Computed properties of CsAlOS (Pmm2)

This crystal was derived from CsInOS (Pmm2; itself a randomly generated crystal) by replacing In by Al.

Quantum ESPRESSO relaxed the cell in PBE, with GBRV 1.5 ultrasoft PBE pseudopotentials, cutoffs of 50 Ry for the orbitals and 400 Ry for the density, and Gaussian smearing of 0.1 eV. A copy was also relaxed with the machine-learned potential MACE-MPA-0.

Computing times, on virtual CPUs of a shared server
Method | k-points | One run
PBE (Quantum ESPRESSO) | 10×9×5 | 2.7 min on 1 CPU
MACE-MPA-0 | n/a | under 1 s on 1 CPU
One run is the wall time to compute the 4-atom cell from scratch, at fixed geometry with those k-points, plus any analysis of its bands, orbitals and charges, which differs between methods.

A machine-learned potential finds that this structure, once disturbed, distorts and gains at least 89 meV per atom. The formation energy's elemental references include the S8 molecule.

The crystal is orthorhombic (Pmm2). Its primitive cell in POSCAR format:
CsAlOS
1.0
3.3462 0 0
0 3.874 0
0 0 7.0931
O S Al Cs
1 1 1 1
Direct
0.5 0 0.855
0 0.5 0.1502
0 0 0.9762
0.5 0.5 0.5485

Al has 2 O at 1.88 and 2 S at 2.30 Å.

Property | Method and value
Band gap (eV) | PBE gives 0.12
Formation energy (eV/atom) | PBE gives −1.519, MACE-MPA-0 gives −1.549
Volume per atom (Å³) | PBE gives 22.99, MACE-MPA-0 gives 22.94

At 0 K, MACE-MPA-0 finds it unstable against strain.